Relaxed structures from a DFT study of interstitial Ta in YAl3N4 (Cm)

They can include metastable forms and reference structures, such as a clean host or a free molecule. Learned potentials proposed many of the starting structures, and made any amorphous part.

A periodic cell (Al27N36TaY9, charge -2, net moment 1 μB), relaxed in DD-RSH-CAM:
73
Lattice="0 -9.8123 0 9.1326 0 5.0285 -8.6343 -4.9061 5.0669" pbc="T T T"
N -0.242 -7.924 1.363
N 0.258 -4.862 1.376
N 0.269 -1.506 1.383
Al 1.236 -7.704 2.416
Al 1.792 -4.84 2.419
N 2.84 -3.249 2.368
Al 1.829 -1.614 2.399
Al -1.282 -11.393 2.478
N 3.104 -9.959 2.503
N 2.827 -6.531 2.503
Al -1.301 -4.888 2.484
Al -1.555 -8.101 2.576
Al 4.813 -6.547 2.677
Al 4.741 -3.28 2.671
Al -5.429 -8.245 3.314
N -1.246 -3.221 3.41
N -1.393 -9.787 3.497
N -4.653 -9.884 3.643
N 5.083 -8.171 3.6
N -4.67 -6.598 3.561
N -1.464 -6.443 3.599
N 5.021 -4.904 3.558
N 5.113 -1.701 3.629
N -4.513 -3.296 3.676
Al -5.58 -11.577 3.881
Al -5.571 -4.934 3.873
N 1.094 -11.367 4.15
N 0.897 -8.088 4.165
N 1.048 -4.891 4.172
Al 6.58 -4.891 4.508
Al 0.285 -3.217 4.541
Al 0.177 -9.77 4.562
Y 3.128 -8.198 4.611
Al 6.626 -8.146 4.601
Al 6.659 -1.653 4.57
Al 0.115 -6.46 4.679
Y 3.214 -4.938 4.808
Y 3.259 -1.625 4.802
Y -8.35 -11.355 4.969
Y -8.229 -14.514 5.147
Y -2.931 -9.823 5.072
Y -8.305 -8.087 5.08
Y -2.692 -3.332 5.11
Y -3.074 -6.477 5.154
N 3.362 -6.633 6.116
Ta -5.46 -13.512 6.216
N 3.387 -9.746 6.15
N 3.443 -3.282 6.17
N -2.56 -11.437 6.391
N -2.62 -8.163 6.39
N 6.159 -4.913 6.414
N 6.182 -1.647 6.445
N -0.028 -9.781 6.486
N 6.019 -8.187 6.493
N -2.367 -4.951 6.469
N 0.018 -3.235 6.465
N 0.026 -6.569 6.565
Al 5.118 -6.512 6.827
Al 5.147 -9.89 6.858
Al 5.187 -3.283 6.909
Al -0.846 -11.429 7.139
Al 1.771 -9.829 7.154
Al -0.889 -8.163 7.152
Al 1.804 -6.564 7.196
Al -0.698 -4.903 7.227
Al 1.821 -3.275 7.159
Al -3.53 -4.956 7.867
N 1.921 -11.444 8.043
N 1.878 -4.922 8.068
N 1.925 -8.219 8.178
N -1.195 -11.42 9.023
N -1.116 -8.192 9.08
N -1.14 -4.888 9.118

A periodic cell (Al27N36TaY9, charge -3), relaxed in DD-RSH-CAM:
73
Lattice="0 -9.8123 0 9.1326 0 5.0285 -8.6343 -4.9061 5.0669" pbc="T T T"
N 0.15 -4.848 1.022
N 0.156 -8.178 1.153
N 0.192 -1.457 1.241
Al 1.99 -8.027 1.706
Al 1.91 -4.849 1.742
Al 2.1 -1.674 1.674
Al -1.521 -8.015 2.061
Al -1.425 -4.854 2.102
Al -1.533 -1.64 2.085
N -1.48 -9.715 2.899
N -1.305 -6.457 3.034
N -1.273 -3.22 3.036
Ta 0.495 -9.776 3.189
N 1.535 -1.717 3.4
N 4.586 -1.648 3.38
N 4.456 -8.164 3.491
N 1.327 -7.989 3.452
N 4.533 -4.882 3.46
N 1.321 -4.787 3.498
Al 0.449 -3.155 3.753
Al 0.361 -6.382 3.908
N -4.336 -9.806 3.996
N -4.389 -6.517 3.983
N -4.347 -3.248 4
N 6.847 -9.801 4.168
N 6.878 -6.542 4.198
N 6.946 -3.301 4.171
Al -5.233 -11.423 4.497
Al -5.237 -8.18 4.458
Al -5.264 -4.87 4.492
Al 6.104 -1.653 4.512
Al 6.023 -8.17 4.574
Al 6.082 -4.898 4.573
Y -2.33 -9.845 5.024
Y -2.384 -6.527 5.04
Y 2.939 -4.904 5.022
Y -2.34 -3.25 5.041
Y 3.091 -11.408 5.07
Y 2.837 -8.22 5.092
Al 0.455 -10.526 5.663
N -5.645 -8.189 6.327
N -5.697 -11.367 6.375
N 3.445 -9.785 6.442
N -2.489 -8.198 6.409
N 3.252 -6.536 6.377
N -2.534 -4.888 6.432
N -5.689 -4.846 6.406
N 3.271 -3.286 6.381
N 5.846 -1.663 6.437
N -2.616 -11.474 6.467
N 5.842 -8.097 6.47
N 5.859 -4.877 6.485
Al 5.131 -9.775 7.14
Al 4.978 -6.5 7.109
Al 4.992 -3.274 7.121
N 0.037 -9.887 7.416
Al -1.104 -11.592 7.531
Al -4.113 -11.429 7.549
Al -4.031 -8.189 7.491
Al -0.977 -8.166 7.488
Al -4.045 -4.878 7.537
Al -0.997 -4.948 7.481
N 0.036 -13.132 7.73
Al 1.948 -13.063 7.683
Al 2.127 -9.831 7.729
Al 1.975 -6.52 7.717
N 0.071 -6.561 7.755
N 2.304 -11.453 8.621
N 2.281 -8.186 8.606
N 2.293 -4.884 8.61
Y 0.45 -11.429 9.798
Y 0.418 -4.835 9.759
Y 0.484 -8.023 9.864
